Relaxed surfaces of Li4Hf3S8 (R-3m)

Miller indices refer to the conventional cell with roughly a = 7.3 Å, c = 18.1 Å. A slab's termination, or an adsorbate's site, needn't be the most stable one. Unless it was free, the lattice is the bulk crystal's, which may come from another functional.

A (0001) slab (12 Hf, 16 Li and 32 S atoms), relaxed in r2SCAN+rVV10:
60
Lattice="7.2856 0 0 0 12.6191 0 0 0 27.0612" pbc="T T F"
Li 5.694 9.318 8.046
Li 3.613 0.151 8.097
Li 5.347 3.123 8.065
S 5.545 1.006 9.036
S 7.269 4.2 9.012
S 3.671 10.52 8.992
S 1.741 1.003 9.085
S 3.642 4.286 9.081
S 1.863 7.342 9.095
S 5.389 7.314 9.097
S 0.005 10.602 9.093
Hf 1.804 5.291 10.435
Li 3.61 2.132 10.504
Hf 0.046 2.151 10.532
Hf 5.486 5.265 10.528
Li 0.023 8.39 10.51
Hf 3.583 8.38 10.486
Hf 1.811 11.542 10.524
Hf 5.457 11.52 10.58
S 1.79 3.187 11.927
S 5.495 3.154 11.921
S 0.004 6.259 11.938
S 1.858 9.496 11.946
S 5.417 9.479 11.936
S 3.643 12.592 11.917
S 0.007 0.005 12.011
S 3.625 6.305 12.005
Li 1.829 1.041 13.532
Li 5.472 1.062 13.529
Li 3.637 4.201 13.506
Li 1.808 7.345 13.534
Li 5.45 7.377 13.527
Li 7.28 10.521 13.556
S 0.001 2.13 15.144
S 3.649 2.098 15.051
S 1.774 5.244 15.125
S 5.501 5.226 15.115
S 7.268 8.417 15.056
S 3.647 8.463 15.123
S 5.433 11.535 15.134
S 1.852 11.568 15.14
Hf 1.814 3.202 16.482
Hf 5.454 3.18 16.537
Hf 1.844 9.457 16.533
Hf 3.689 12.571 16.529
Li 3.666 6.332 16.551
Hf 7.226 6.342 16.575
Hf 5.447 9.431 16.626
Li 7.252 12.59 16.557
S 1.903 1.098 18.025
S 5.384 1.1 17.976
S 3.648 4.12 17.969
S 1.747 7.408 17.964
S 5.506 7.38 17.967
S 7.284 10.436 17.98
S 3.626 10.522 18.049
S 0.028 4.203 18.069
Li 7.256 1.952 18.964
Li 2.052 5.404 19.015
Li 1.704 11.599 18.996

A (0001) slab (18 Hf, 24 Li and 48 S atoms), relaxed in r2SCAN+rVV10 with the first 36 atoms held:
90
Lattice="7.2856 0 0 0 12.6191 0 0 0 33.0918" pbc="T T F"
Li 1.821 1.052 13.531
Li 5.464 1.052 13.531
Li 3.643 4.206 13.531
Li 1.821 7.361 13.531
Li 5.464 7.361 13.531
Li 0 10.516 13.531
S 3.643 2.103 15.048
S 0 8.413 15.048
S 0 2.153 15.128
S 1.778 5.233 15.128
S 5.507 5.233 15.128
S 3.643 8.462 15.128
S 1.864 11.543 15.128
S 5.421 11.543 15.128
Li 0 0 16.546
Hf 3.643 0 16.546
Hf 1.821 3.155 16.546
Hf 5.464 3.155 16.546
Hf 0 6.31 16.546
Li 3.643 6.31 16.546
Hf 1.821 9.464 16.546
Hf 5.464 9.464 16.546
S 1.864 1.076 17.963
S 5.421 1.076 17.963
S 0 4.206 18.043
S 3.643 4.157 17.963
S 1.778 7.386 17.963
S 5.507 7.386 17.963
S 0 10.466 17.963
S 3.643 10.516 18.043
Li 0 2.103 19.561
Li 1.821 5.258 19.561
Li 5.464 5.258 19.561
Li 3.643 8.413 19.561
Li 1.821 11.567 19.561
Li 5.464 11.567 19.561
Li 5.694 9.32 8.043
Li 3.615 0.152 8.093
Li 5.348 3.121 8.063
S 5.547 1.006 9.037
S 7.269 4.202 9.014
S 3.671 10.518 8.993
S 1.742 1.004 9.087
S 3.642 4.287 9.083
S 1.865 7.342 9.096
S 5.391 7.314 9.1
S 0.006 10.603 9.093
Hf 1.806 5.292 10.438
Li 3.61 2.133 10.505
Hf 0.047 2.154 10.534
Hf 5.487 5.263 10.53
Li 0.023 8.389 10.51
Hf 3.586 8.378 10.487
Hf 1.812 11.544 10.523
Hf 5.457 11.52 10.579
S 1.791 3.188 11.928
S 5.495 3.155 11.921
S 0.005 6.26 11.94
S 1.858 9.495 11.945
S 5.418 9.478 11.938
S 3.644 12.592 11.916
S 0.007 0.005 12.01
S 3.627 6.305 12.007
S 1.858 3.124 21.147
S 3.627 6.314 21.084
S 0.007 12.614 21.082
S 3.644 0.027 21.176
S 5.418 3.141 21.154
S 0.005 6.359 21.151
S 1.791 9.431 21.164
S 5.495 9.464 21.171
Hf 5.457 1.099 22.513
Hf 1.812 1.075 22.569
Li 0.023 4.23 22.582
Hf 3.586 4.241 22.605
Hf 5.487 7.356 22.562
Hf 0.047 10.465 22.558
Li 3.61 10.486 22.586
Hf 1.806 7.328 22.654
S 0.006 2.016 23.999
S 1.865 5.277 23.996
S 5.391 5.305 23.992
S 3.642 8.332 24.009
S 1.742 11.615 24.005
S 3.671 2.101 24.099
S 7.269 8.417 24.078
S 5.547 11.613 24.055
Li 5.694 3.299 25.049
Li 5.348 9.498 25.029
Li 3.615 12.467 24.998
